Relaxed point defects in BaGe4O9 (P321)

Each is one defect in a periodic cell, named by the atoms that it adds and removes. Nearby atoms may have rearranged, and its site needn't be the most stable one. Unless it was free, the lattice is the bulk crystal's, which may come from another functional.

Ni in place of one Ge atom (Ba6Ge23NiO54, charge -2, atomic moments summing to 2 μB), loosely relaxed in r2SCAN:
84
Lattice="0 0 -9.5098 5.8247 -10.0887 0 -5.8247 -10.0887 0" pbc="T T T"
Ge 0.001 -13.456 -9.004
O -0.07 -8.259 -8.938
O 1.362 -6.028 -8.936
O -1.287 -5.9 -8.935
O -0.281 -18.58 -8.271
O 4.597 -11.137 -8.266
O -4.3 -10.644 -8.28
O 2.671 -9.021 -8.096
O -3.314 -7.889 -8.089
O 0.64 -3.276 -8.097
O -0.068 -15.009 -7.946
O 1.38 -12.745 -7.939
O -1.306 -12.619 -7.94
Ge 1.01 -8.602 -7.595
Ge -2.122 -6.66 -7.589
Ge 1.117 -4.92 -7.595
Ge -4.794 -11.86 -7.154
Ge 1.015 -18.386 -7.142
O 0.145 -10.09 -7.122
Ge 3.773 -10.109 -7.145
O -2.979 -5.167 -7.119
O 2.837 -4.922 -7.122
Ge 1.116 -15.255 -6.665
Ge -2.128 -13.512 -6.663
Ge 1.007 -11.588 -6.662
O -1.303 -7.571 -6.321
O 1.387 -7.44 -6.325
O -0.075 -5.178 -6.322
O 0.669 -16.89 -6.137
O -3.32 -12.306 -6.149
O 2.648 -11.158 -6.143
O -4.411 -9.427 -5.84
O 4.543 -9.198 -5.838
O -0.134 -1.559 -5.838
O -1.285 -14.286 -5.326
O 1.362 -14.136 -5.329
O -0.085 -11.922 -5.323
Ge 0.006 -6.731 -5.259
Ba -2.019 -10.086 -4.762
Ba 3.924 -6.796 -4.753
Ba -1.901 -3.302 -4.759
Ge 0.001 -0.003 -4.762
Ge -0.004 -13.45 -4.249
O -0.076 -8.259 -4.185
O 1.37 -6.037 -4.184
O -1.272 -5.892 -4.181
O -0.128 -18.625 -3.685
O 4.542 -10.984 -3.689
O -4.409 -10.758 -3.688
O 2.657 -9.03 -3.361
O -3.313 -7.868 -3.375
O 0.661 -3.286 -3.368
O -0.08 -15.006 -3.191
O 1.38 -12.746 -3.185
O -1.311 -12.609 -3.185
Ge 1.016 -8.6 -2.848
Ge -2.122 -6.665 -2.848
Ge 1.111 -4.921 -2.848
O 2.838 -15.253 -2.398
O 0.147 -10.092 -2.382
Ge 3.786 -10.089 -2.363
Ge -4.786 -8.32 -2.374
O 2.839 -4.921 -2.385
Ge 1.012 -1.781 -2.372
Ge 1.118 -15.26 -1.923
Ge -2.131 -13.516 -1.916
Ge 1.011 -11.582 -1.915
O -1.313 -7.562 -1.566
O 1.377 -7.441 -1.571
O -0.07 -5.176 -1.566
O 0.65 -16.909 -1.426
O -3.326 -12.288 -1.417
O 2.674 -11.171 -1.418
O -4.296 -9.546 -1.256
O -0.302 -1.578 -1.262
O 4.596 -9.043 -1.247
O -1.291 -14.278 -0.574
O 1.361 -14.158 -0.576
O -0.067 -11.923 -0.57
Ge 0 -6.729 -0.507
Ni -5.82 -10.085 -0.004
Ba -2.045 -10.089 0
Ba 3.937 -6.82 -0.004
Ba -1.887 -3.274 -0.005

Ni in place of one Ge atom (Ba6Ge23NiO54), loosely relaxed in r2SCAN:
84
Lattice="0 0 -9.5098 5.8247 -10.0887 0 -5.8247 -10.0887 0" pbc="T T T"
Ni -0.001 -13.454 -9.027
O -0.058 -8.253 -8.926
O 1.348 -6.015 -8.924
O -1.294 -5.915 -8.925
O -0.173 -18.647 -8.4
O 4.583 -11.004 -8.401
O -4.413 -10.709 -8.4
O 2.677 -8.974 -8.076
O -3.288 -7.92 -8.076
O 0.608 -3.285 -8.076
O -0.143 -14.954 -7.966
O 1.363 -12.827 -7.957
O -1.241 -12.586 -7.974
Ge 1.005 -8.574 -7.569
Ge -2.108 -6.672 -7.569
Ge 1.097 -4.932 -7.568
Ge 1.035 -18.348 -7.148
O 2.83 -15.269 -7.146
Ge -4.76 -11.903 -7.148
O 0.16 -10.088 -7.137
Ge 3.724 -10.104 -7.15
O 2.83 -4.91 -7.135
Ge 1.097 -15.197 -6.73
Ge -2.066 -13.531 -6.73
Ge 0.968 -11.623 -6.725
O 0.568 -16.856 -6.259
O -3.236 -12.244 -6.256
O 2.668 -11.256 -6.258
O -1.293 -7.582 -6.301
O 1.387 -7.415 -6.299
O -0.097 -5.177 -6.296
O -4.425 -9.432 -5.877
O 4.557 -9.204 -5.879
O -0.133 -1.539 -5.879
O -1.295 -14.269 -5.339
O 1.356 -14.168 -5.333
O -0.056 -11.92 -5.333
Ge -0.001 -6.726 -5.222
Ba -1.963 -10.083 -4.764
Ba 3.888 -6.746 -4.766
Ba -1.925 -3.349 -4.764
Ge 0 0 -4.767
Ge -0.001 -13.454 -4.267
O -0.047 -8.266 -4.161
O 1.355 -5.997 -4.156
O -1.312 -5.917 -4.159
O -0.18 -18.647 -3.646
O 4.586 -11.009 -3.648
O -4.41 -10.701 -3.647
O 2.681 -8.997 -3.312
O -3.312 -7.91 -3.313
O 0.629 -3.268 -3.311
O -0.116 -15.005 -3.205
O 1.397 -12.776 -3.2
O -1.292 -12.581 -3.209
Ge 1.011 -8.597 -2.801
Ge -2.133 -6.665 -2.799
Ge 1.114 -4.913 -2.797
Ge 1.021 -18.367 -2.38
Ge -4.768 -11.879 -2.38
Ge 3.747 -10.107 -2.381
O 2.794 -15.284 -2.326
O -2.992 -14.96 -2.317
O 0.189 -10.109 -2.321
Ge 1.049 -15.248 -1.91
Ge -2.086 -13.467 -1.914
Ge 1.031 -11.638 -1.911
O -1.296 -7.588 -1.555
O 1.392 -7.414 -1.554
O -0.102 -5.174 -1.552
O 0.564 -16.906 -1.431
O -3.275 -12.216 -1.431
O 2.71 -11.232 -1.433
O -4.418 -9.465 -1.129
O 4.581 -9.183 -1.128
O -0.163 -1.53 -1.129
O -1.258 -14.257 -0.576
O 1.33 -14.152 -0.561
O -0.057 -11.953 -0.564
Ge -0.002 -6.727 -0.49
Ba -1.951 -10.086 -0.002
Ba 3.881 -6.737 -0.005
Ba -1.932 -3.36 -0.005
Ge 0.001 -0.001 -0.005

Ni in place of one Ge atom (Ba6Ge23NiO54, charge +2), loosely relaxed in r2SCAN:
84
Lattice="0 0 -9.5098 5.8247 -10.0887 0 -5.8247 -10.0887 0" pbc="T T T"
Ni -0.017 -13.441 -9.066
O -0.124 -8.281 -8.836
O 1.368 -6.088 -8.835
O -1.189 -5.831 -8.723
O 0.413 -15.221 -8.612
O 4.631 -11.003 -8.48
O -4.369 -10.705 -8.475
O -0.213 -18.645 -8.401
O -1.592 -12.862 -8.399
O 2.648 -8.982 -8.075
O -3.336 -7.757 -8.085
O 0.656 -3.338 -8.047
O 0.987 -13.091 -7.554
Ge 0.987 -8.604 -7.522
Ge -2.163 -6.564 -7.456
Ge 1.035 -5.014 -7.49
Ge 0.977 -18.165 -7.178
Ge -4.718 -11.891 -7.231
Ge 3.798 -10.079 -7.232
O 2.818 -15.132 -7.063
O 0.195 -10.158 -7.052
Ge -2.149 -13.548 -6.869
O 2.744 -4.959 -6.903
Ge 1.082 -14.915 -6.638
Ge 1.067 -11.6 -6.515
O 0.411 -16.607 -6.44
O 2.811 -11.374 -6.424
O -3.151 -12.183 -6.337
O -1.426 -7.498 -6.153
O 1.291 -7.441 -6.24
O -0.105 -5.165 -6.161
O -0.047 -1.463 -5.955
O -0.791 -14.243 -5.942
O -4.45 -9.222 -5.888
O 4.532 -9.187 -5.903
O 1.553 -14.094 -5.121
Ge -0.065 -6.731 -5.108
O 0.23 -11.806 -4.986
Ba 3.841 -6.77 -4.872
Ba -1.718 -3.342 -4.853
Ge -5.787 -10.026 -4.824
Ba -2.006 -9.999 -4.822
Ge 0.007 -13.516 -4.3
O -0.119 -8.287 -4.082
O 1.352 -6.078 -4.047
O -1.272 -5.838 -3.949
O -1.625 -12.909 -3.668
O 4.643 -11.001 -3.741
O -4.37 -10.681 -3.726
O -0.245 -18.652 -3.634
O -0.223 -15.175 -3.481
O 2.659 -8.984 -3.32
O -3.388 -7.754 -3.301
O 0.719 -3.311 -3.297
Ge 1 -8.608 -2.781
O 0.995 -13.142 -2.666
Ge -2.25 -6.536 -2.66
Ge 1.056 -4.975 -2.715
Ge -4.695 -11.861 -2.46
Ge 3.821 -10.079 -2.494
Ge 0.951 -18.247 -2.39
O 0.204 -10.157 -2.278
O 2.615 -15.18 -2.163
Ge -2.147 -13.535 -2.112
O 2.741 -4.945 -2.066
Ge 0.795 -15.11 -2.008
Ge 1.096 -11.599 -1.781
O 2.836 -11.368 -1.67
O -3.136 -12.163 -1.558
O 0.376 -16.8 -1.496
O 1.304 -7.462 -1.485
O -1.441 -7.487 -1.404
O -0.124 -5.16 -1.427
O -4.432 -9.344 -1.154
O -0.057 -1.506 -1.187
O -0.818 -14.179 -1.053
O 4.55 -9.212 -1.145
Ge -0.052 -6.743 -0.386
O 0.284 -11.792 -0.225
Ge -5.784 -10.059 -0.056
Ba -1.993 -10.012 -0.051
Ba 3.777 -6.856 -0.136
Ba -1.751 -3.353 -0.088
O 1.328 -14.662 -0.038

Ni in place of one Ge atom (Ba6Ge23NiO54, charge +4, atomic moments summing to 1.7 μB), loosely relaxed in r2SCAN:
84
Lattice="0 0 -9.5098 5.8247 -10.0887 0 -5.8247 -10.0887 0" pbc="T T T"
Ge 0.038 -13.399 -9.084
O -0.105 -8.168 -8.776
O 1.461 -6.008 -8.716
O -0.124 -18.692 -8.573
O -1.076 -5.747 -8.603
O -4.439 -10.749 -8.491
O 1.505 -12.435 -8.446
O 4.617 -11.095 -8.319
O 0.261 -3.32 -8.29
O 2.609 -9.015 -8.057
O -3.245 -7.915 -8.1
O -0.941 -12.192 -7.958
Ge 0.436 -4.985 -7.738
Ge 0.334 -1.712 -7.556
Ge -2.144 -6.682 -7.472
O -0.148 -14.474 -7.417
Ge 0.996 -8.494 -7.438
Ge -4.789 -8.389 -7.265
O -3.031 -13.86 -7.187
Ge 3.6 -10.166 -7.13
O 2.751 -15.296 -7.048
Ge 0.899 -11.563 -7.022
O 0.151 -9.963 -6.859
Ni -1.334 -13.34 -6.592
O 0.377 -16.99 -6.476
Ge 1.091 -15.389 -6.471
O -3.185 -12.765 -6.502
O 2.544 -11.322 -6.275
O -1.26 -7.461 -6.193
O 1.422 -7.377 -6.159
O 0.074 -5.012 -6.052
O -4.372 -9.496 -5.965
O 4.628 -9.33 -5.987
O 0.013 -1.709 -5.854
O -0.072 -12.389 -5.694
O -1.439 -14.358 -5.083
Ge 0.049 -6.645 -5.094
O 1.274 -14.694 -4.883
Ba -1.923 -9.999 -4.854
Ge -5.75 -10.184 -4.843
Ba 3.84 -6.948 -4.779
Ba 3.885 -13.422 -4.749
Ge 0.041 -13.567 -4.146
O -0.158 -8.183 -4.034
O -1.224 -5.788 -4.028
O 1.412 -6.143 -3.932
O -0.11 -18.72 -3.789
O 4.601 -11.038 -3.748
O -4.337 -10.727 -3.696
O -1.5 -12.696 -3.484
O 1.35 -12.481 -3.508
O 2.653 -9.01 -3.368
O -3.169 -7.895 -3.391
O 0.698 -3.312 -3.273
Ge 1.037 -8.505 -2.794
Ge -2.065 -6.637 -2.755
O -0.22 -14.633 -2.65
Ge 1.232 -4.905 -2.689
Ge -4.69 -8.363 -2.583
Ge 3.765 -10.131 -2.503
Ge -4.603 -11.923 -2.405
O 2.765 -15.287 -2.275
O -2.878 -14.997 -2.232
O 0.164 -9.98 -2.228
Ge 1.035 -11.501 -2.085
Ge -1.886 -13.547 -1.837
O 0.478 -17.055 -1.661
Ge 1.084 -15.418 -1.732
O -3.091 -12.216 -1.489
O 2.707 -11.255 -1.547
O 1.463 -7.498 -1.418
O -1.345 -7.437 -1.356
O 0.046 -5.162 -1.389
O -4.292 -9.462 -1.263
O 4.581 -9.24 -1.223
O -0.063 -1.522 -1.198
O -0.194 -12.299 -1.087
Ge 0.115 -6.742 -0.429
Ba 3.815 -13.437 -0.304
O 1.25 -14.648 -0.168
O -1.457 -14.228 -0.217
Ge -5.713 -10.025 -0.231
Ba -1.93 -10.05 -0.095
Ba 3.843 -6.845 -0.138

Ni in place of one Ge atom (Ba6Ge23NiO54, charge -3, atomic moments summing to 2.6 μB), loosely relaxed in r2SCAN:
84
Lattice="0 0 -9.5098 5.8247 -10.0887 0 -5.8247 -10.0887 0" pbc="T T T"
Ge 0.001 -13.454 -8.997
O -0.081 -8.259 -8.944
O 1.368 -6.038 -8.945
O -1.282 -5.892 -8.941
O -0.286 -18.585 -8.269
O 4.601 -11.139 -8.267
O -4.299 -10.639 -8.277
O 2.669 -9.023 -8.113
O -3.316 -7.888 -8.104
O 0.644 -3.277 -8.114
O -0.072 -15.013 -7.942
O 1.386 -12.746 -7.936
O -1.305 -12.612 -7.935
Ge 1.007 -8.602 -7.603
Ge -2.119 -6.66 -7.596
Ge 1.118 -4.925 -7.603
Ge -4.796 -11.866 -7.159
Ge 3.771 -10.103 -7.151
Ge 1.018 -18.387 -7.147
O 0.138 -10.089 -7.123
O -2.976 -5.163 -7.119
O 2.842 -4.928 -7.124
Ge 1.116 -15.256 -6.66
Ge -2.128 -13.514 -6.66
Ge 1.006 -11.586 -6.659
O -1.306 -7.579 -6.325
O 1.393 -7.44 -6.329
O -0.081 -5.175 -6.328
O 0.668 -16.894 -6.134
O -3.324 -12.306 -6.145
O 2.65 -11.153 -6.141
O -4.408 -9.428 -5.842
O 4.545 -9.193 -5.841
O -0.136 -1.559 -5.84
O -1.282 -14.29 -5.321
O 1.365 -14.134 -5.323
O -0.089 -11.92 -5.317
Ge 0.006 -6.731 -5.267
Ba -1.903 -16.879 -4.752
Ba -2.014 -10.087 -4.761
Ba -1.904 -3.305 -4.759
Ge 0 -0.003 -4.762
Ge -0.003 -13.45 -4.242
O -0.081 -8.259 -4.19
O 1.372 -6.04 -4.192
O -1.271 -5.889 -4.187
O -0.131 -18.624 -3.683
O 4.543 -10.987 -3.687
O -4.406 -10.754 -3.684
O 2.659 -9.034 -3.366
O -3.317 -7.87 -3.377
O 0.663 -3.282 -3.372
O -0.084 -15.01 -3.186
O 1.388 -12.747 -3.181
O -1.311 -12.603 -3.181
Ge 1.015 -8.602 -2.852
Ge -2.122 -6.664 -2.852
Ge 1.113 -4.921 -2.852
O 2.841 -15.249 -2.397
O 0.14 -10.092 -2.382
Ge 3.784 -10.092 -2.358
Ge -4.79 -8.315 -2.366
O 2.843 -4.926 -2.385
Ge 1.016 -1.781 -2.368
Ge 1.118 -15.256 -1.915
Ge -2.128 -13.517 -1.91
Ge 1.008 -11.583 -1.907
O -1.315 -7.568 -1.57
O 1.382 -7.44 -1.575
O -0.076 -5.172 -1.57
O 0.651 -16.907 -1.407
O -3.326 -12.289 -1.402
O 2.672 -11.166 -1.4
O -4.297 -9.55 -1.255
O -0.305 -1.577 -1.262
O 4.601 -9.038 -1.25
O -1.287 -14.286 -0.567
O 1.366 -14.148 -0.568
O -0.079 -11.921 -0.562
Ge 0 -6.729 -0.514
Ni -5.821 -10.086 -0.004
Ba -2.041 -10.09 -0.001
Ba 3.935 -6.814 -0.004
Ba -1.889 -3.279 -0.005

Ni in place of one Ge atom (Ba6Ge23NiO54, charge -1, atomic moments summing to 1 μB), loosely relaxed in r2SCAN:
84
Lattice="0 0 -9.5098 5.8247 -10.0887 0 -5.8247 -10.0887 0" pbc="T T T"
Ba -1.91 -16.865 -9.496
Ge 0.001 -13.437 -9.002
O -1.294 -5.926 -8.967
O -0.039 -8.26 -8.949
O 1.36 -6.001 -8.925
O -0.243 -18.733 -8.378
O 4.578 -11.044 -8.4
O -4.302 -10.607 -8.205
O -3.284 -7.962 -8.156
O 2.693 -8.935 -8.073
O 0.692 -3.248 -8.061
O 1.396 -12.74 -7.953
O -0.127 -14.968 -7.915
O -1.314 -12.589 -7.949
Ge 1.012 -8.563 -7.577
Ge -2.135 -6.696 -7.634
Ge 1.117 -4.916 -7.564
O 2.8 -15.302 -7.207
Ge 3.799 -10.052 -7.183
Ge -4.752 -8.441 -7.218
Ge -4.705 -11.879 -7.08
O 0.188 -10.073 -7.103
O 2.838 -4.927 -7.086
Ge 1.092 -15.326 -6.69
Ge -2.074 -13.533 -6.668
Ge 1.058 -11.574 -6.684
O -1.309 -7.584 -6.358
O 0.614 -16.994 -6.309
O 1.363 -7.385 -6.316
O -0.118 -5.15 -6.324
O 2.729 -11.171 -6.22
O -3.255 -12.322 -6.09
O 4.592 -9.178 -5.875
O -0.127 -1.535 -5.853
O -4.368 -9.445 -5.811
O -1.251 -14.297 -5.319
O 1.385 -14.264 -5.311
O 0.008 -11.956 -5.329
Ge -0.052 -6.708 -5.26
Ge -5.81 -10.072 -4.755
Ba 3.872 -6.768 -4.794
Ba -1.907 -3.317 -4.756
Ba -1.966 -10.126 -4.716
Ge 0.052 -13.489 -4.254
O -0.101 -8.242 -4.197
O 1.299 -5.987 -4.181
O -1.389 -5.942 -4.203
O -0.162 -18.599 -3.7
O 4.569 -10.973 -3.655
O -4.412 -10.707 -3.632
O 2.611 -8.99 -3.427
O 0.617 -3.235 -3.298
O -0.081 -15.017 -3.16
O 1.432 -12.773 -3.181
O -1.245 -12.603 -3.199
O -3.369 -7.974 -3.198
Ge 0.973 -8.566 -2.846
Ge -2.165 -6.724 -2.824
Ge 1.107 -4.883 -2.829
O -2.984 -14.97 -2.41
O 0.146 -10.096 -2.419
Ge 3.721 -10.017 -2.433
Ge 0.893 -18.427 -2.289
Ge -4.778 -11.839 -2.333
O -2.998 -5.229 -2.317
Ge 1.1 -15.283 -1.882
Ge -2.089 -13.5 -1.939
Ge 1.019 -11.581 -1.945
O -1.237 -7.598 -1.603
O 1.416 -7.431 -1.57
O -0.067 -5.163 -1.553
O 0.575 -16.911 -1.358
O -3.257 -12.236 -1.442
O 2.675 -11.115 -1.448
O 4.624 -9.034 -1.308
O -4.445 -9.57 -1.124
O -0.194 -1.566 -1.112
O -1.292 -14.26 -0.574
O -0.041 -11.913 -0.582
O 1.354 -14.173 -0.547
Ge 0.024 -6.724 -0.512
Ba -1.995 -10.092 -0.019
Ba -1.913 -3.329 0
Ni -0.026 -0.058 -0.001

Ni in place of one Ge atom (Ba6Ge23NiO54, charge +1, atomic moments summing to 0.9 μB), loosely relaxed in r2SCAN:
84
Lattice="0 0 -9.5098 5.8247 -10.0887 0 -5.8247 -10.0887 0" pbc="T T T"
Ba -1.941 -16.807 -9.503
Ba -1.933 -10.088 -9.503
Ni 5.819 -10.088 -9.505
Ba -1.944 -3.368 -9.502
Ge -0.001 -13.45 -8.982
O -0.027 -8.258 -8.943
O 1.343 -5.988 -8.939
O -1.309 -5.937 -8.942
O -0.186 -18.687 -8.391
O 4.626 -10.987 -8.391
O -4.449 -10.675 -8.394
O 2.704 -8.949 -8.084
O -3.277 -7.953 -8.086
O 0.578 -3.271 -8.089
O -0.129 -15 -7.919
O 1.403 -12.798 -7.91
O -1.27 -12.565 -7.907
Ge 1.024 -8.567 -7.574
Ge -2.105 -6.691 -7.574
Ge 1.084 -4.916 -7.574
Ge -4.766 -8.314 -7.155
O 0.201 -10.083 -7.119
Ge 3.764 -10.05 -7.147
O -3.007 -5.216 -7.131
O 2.809 -4.872 -7.123
Ge 1.001 -1.803 -7.15
Ge 1.094 -15.275 -6.682
Ge -2.132 -13.481 -6.677
Ge 1.039 -11.593 -6.679
O -1.268 -7.612 -6.326
O 1.405 -7.378 -6.328
O -0.132 -5.178 -6.327
O 0.599 -16.939 -6.221
O -3.321 -12.216 -6.221
O 2.728 -11.194 -6.224
O -4.412 -9.493 -5.884
O 4.593 -9.157 -5.868
O -0.196 -1.525 -5.88
O -1.34 -14.211 -5.293
O 1.328 -14.225 -5.296
O 0.014 -11.909 -5.289
Ge 0.003 -6.722 -5.246
Ge 5.82 -10.089 -4.752
Ba -1.946 -16.802 -4.743
Ba 3.876 -13.46 -4.745
Ba -1.927 -10.087 -4.75
Ge -0.002 -13.452 -4.236
O 0.018 -8.265 -4.192
O -1.335 -5.963 -4.189
O 1.33 -5.943 -4.19
O -0.182 -18.646 -3.629
O 4.591 -11.014 -3.633
O -4.409 -10.69 -3.635
O 2.734 -8.982 -3.263
O -3.315 -7.96 -3.271
O 0.587 -3.231 -3.266
O -0.133 -14.998 -3.16
O 1.401 -12.8 -3.151
O -1.269 -12.562 -3.156
Ge 1.047 -8.585 -2.804
Ge -2.13 -6.695 -2.807
Ge 1.091 -4.89 -2.807
O 2.81 -15.302 -2.364
O -3.01 -14.953 -2.357
O 0.203 -10.089 -2.355
Ge 1.004 -18.375 -2.345
Ge -4.769 -11.846 -2.345
Ge 3.77 -10.132 -2.344
Ge 1.085 -15.259 -1.915
Ge -2.111 -13.48 -1.91
Ge 1.023 -11.607 -1.908
O -1.272 -7.61 -1.571
O 1.406 -7.385 -1.569
O -0.125 -5.179 -1.566
O 0.582 -16.909 -1.407
O -3.286 -12.215 -1.408
O 2.707 -11.227 -1.406
O -4.445 -9.518 -1.117
O 4.634 -9.18 -1.112
O -0.202 -1.48 -1.118
O -1.318 -14.232 -0.539
O 1.336 -14.193 -0.545
O -0.022 -11.915 -0.536
Ge 0.003 -6.728 -0.502

Ni in place of one Ge atom (Ba6Ge23NiO54, charge +3, atomic moments summing to 0.8 μB), loosely relaxed in r2SCAN:
84
Lattice="0 0 -9.5098 5.8247 -10.0887 0 -5.8247 -10.0887 0" pbc="T T T"
Ge 0.068 -13.372 -9.097
O -0.075 -8.18 -8.808
O 1.46 -5.982 -8.747
O -1.086 -5.759 -8.608
O -0.127 -18.689 -8.548
O -4.464 -10.764 -8.495
O 1.553 -12.475 -8.376
O 4.576 -11.094 -8.288
O 0.225 -3.315 -8.289
O -3.244 -7.93 -8.104
O -0.929 -12.192 -7.971
O 2.615 -9.005 -8.042
Ge 0.415 -4.984 -7.76
Ge 0.302 -1.71 -7.551
O -0.127 -14.504 -7.489
Ge -2.168 -6.675 -7.467
Ge 0.99 -8.497 -7.444
Ge -4.781 -8.381 -7.246
O 2.709 -15.31 -7.071
O -3.05 -13.921 -7.143
Ge 3.577 -10.16 -7.088
Ge 0.867 -11.576 -7.012
O 0.135 -9.957 -6.868
Ni -1.309 -13.41 -6.632
O 0.391 -17.001 -6.44
Ge 1.053 -15.371 -6.425
O -3.162 -12.86 -6.42
O 2.498 -11.278 -6.223
O -1.268 -7.468 -6.206
O 1.414 -7.353 -6.188
O 0.036 -5.01 -6.073
O -4.365 -9.509 -5.96
O 4.617 -9.32 -5.959
O -0.007 -1.702 -5.841
O -0.104 -12.407 -5.703
O -1.274 -14.535 -5.219
Ge 0.04 -6.637 -5.112
O 1.348 -14.635 -4.88
Ge -5.749 -10.177 -4.832
Ba -1.884 -10.076 -4.766
Ba 3.844 -6.917 -4.763
Ba 3.844 -13.419 -4.737
Ge -0.042 -13.6 -4.158
O -0.129 -8.18 -4.068
O 1.401 -6.1 -3.967
O -1.234 -5.796 -4.044
O -0.089 -18.705 -3.781
O 4.607 -11.026 -3.731
O -4.34 -10.736 -3.69
O 1.354 -12.55 -3.501
O -1.382 -12.587 -3.358
O 2.667 -9.003 -3.371
O -3.149 -7.917 -3.38
O 0.646 -3.292 -3.263
Ge 1.045 -8.51 -2.812
Ge -2.053 -6.646 -2.764
O -0.242 -14.723 -2.696
Ge 1.22 -4.882 -2.707
Ge -4.676 -8.356 -2.569
Ge 3.763 -10.124 -2.488
Ge -4.639 -11.913 -2.389
O 2.785 -15.3 -2.28
O -2.894 -14.954 -2.256
O 0.166 -9.975 -2.277
Ge 1.016 -11.515 -2.136
Ge -1.905 -13.483 -1.866
Ge 1.091 -15.407 -1.767
O 0.535 -17.064 -1.607
O 2.687 -11.243 -1.567
O -3.165 -12.224 -1.439
O 1.478 -7.481 -1.448
O -1.322 -7.45 -1.374
O 0.038 -5.164 -1.404
O -4.292 -9.47 -1.255
O 4.572 -9.216 -1.212
O -0.106 -1.496 -1.19
O -0.134 -12.211 -1.004
Ge 0.129 -6.744 -0.446
O -1.43 -14.191 -0.269
Ba 3.786 -13.425 -0.309
O 1.279 -14.6 -0.229
Ge -5.716 -10.004 -0.223
Ba 3.87 -6.796 -0.157
Ba -1.908 -10.078 -0.086

Ni in place of one Ge atom (Ba6Ge23NiO54, charge -4), loosely relaxed in r2SCAN:
84
Lattice="0 0 -9.5098 5.8247 -10.0887 0 -5.8247 -10.0887 0" pbc="T T T"
Ba -1.862 -16.659 -9.345
Ni -0.217 -13.155 -9.217
O -0.041 -8.341 -8.765
O 1.403 -6.125 -8.736
O -0.123 -18.649 -8.478
O 4.506 -10.966 -8.469
O -1.076 -5.828 -8.494
O -1.767 -12.584 -8.425
O -4.45 -10.754 -8.414
O 2.283 -15.371 -8.345
O 0.546 -3.338 -8.046
O -0.298 -14.491 -7.888
O 2.622 -8.91 -7.921
O -3.169 -7.998 -7.888
Ge 1.113 -4.946 -7.445
Ge 0.947 -8.512 -7.305
Ge -2.275 -6.495 -7.333
Ge 1.021 -18.283 -7.183
O -2.955 -14.939 -7.184
Ge -4.698 -11.976 -7.147
Ge 0.91 -11.734 -7.143
Ge 3.653 -10.158 -7.138
Ge 1.179 -15.166 -6.956
Ge -1.82 -13.498 -6.863
O 0.255 -16.756 -6.641
O 0.282 -9.976 -6.602
O -3.213 -12.329 -6.252
O 2.697 -11.414 -6.349
O -1.121 -7.489 -6.241
O 1.47 -7.314 -6.095
O -0.575 -12.179 -5.956
O -3.132 -5.744 -5.957
O 0.066 -5.039 -6.012
O 1.352 -13.685 -5.913
O -4.457 -9.326 -5.864
O 4.542 -9.225 -5.903
O -0.108 -1.529 -5.915
O -1.255 -14.502 -5.444
Ge 0.036 -6.66 -5.04
Ba -1.927 -10.079 -4.907
Ge -0.004 -20.165 -4.805
Ba 3.773 -13.452 -4.769
Ba 3.89 -6.78 -4.834
Ge -0.028 -13.434 -4.588
O -0.082 -8.235 -3.968
O 1.425 -6.012 -3.89
O -1.18 -5.826 -3.857
O -0.136 -18.604 -3.668
O 0.562 -14.946 -3.678
O 1.184 -12.319 -3.667
O 4.566 -10.967 -3.685
O -4.428 -10.715 -3.716
O -1.46 -12.762 -3.565
O 2.665 -8.948 -3.261
O -3.225 -7.862 -3.216
O 0.486 -3.29 -3.214
Ge 1.021 -8.586 -2.645
Ge -2.143 -6.573 -2.582
Ge 1.04 -4.888 -2.587
Ge 1.038 -18.275 -2.385
Ge -4.753 -11.873 -2.422
Ge 3.705 -10.129 -2.39
O 2.768 -15.236 -2.039
Ge -1.938 -13.366 -1.976
Ge 0.963 -11.818 -1.982
O 0.315 -10.084 -2.016
Ge 0.896 -15.047 -1.944
O 2.617 -4.614 -1.857
O -3.188 -12.058 -1.603
O 2.699 -11.376 -1.584
O 0.584 -16.804 -1.488
O -0.878 -14.77 -1.449
O 1.345 -7.39 -1.4
O -1.402 -7.505 -1.266
O -0.153 -5.18 -1.313
O -4.456 -9.417 -1.155
O -0.145 -1.515 -1.159
O -0.683 -12.104 -1.148
O 4.519 -9.196 -1.133
O 1.304 -13.482 -0.961
Ge -0.014 -6.755 -0.238
Ge 5.795 -10.096 -0.021
Ba -2.027 -10.049 -0.014
Ba -1.932 -3.444 -0.048
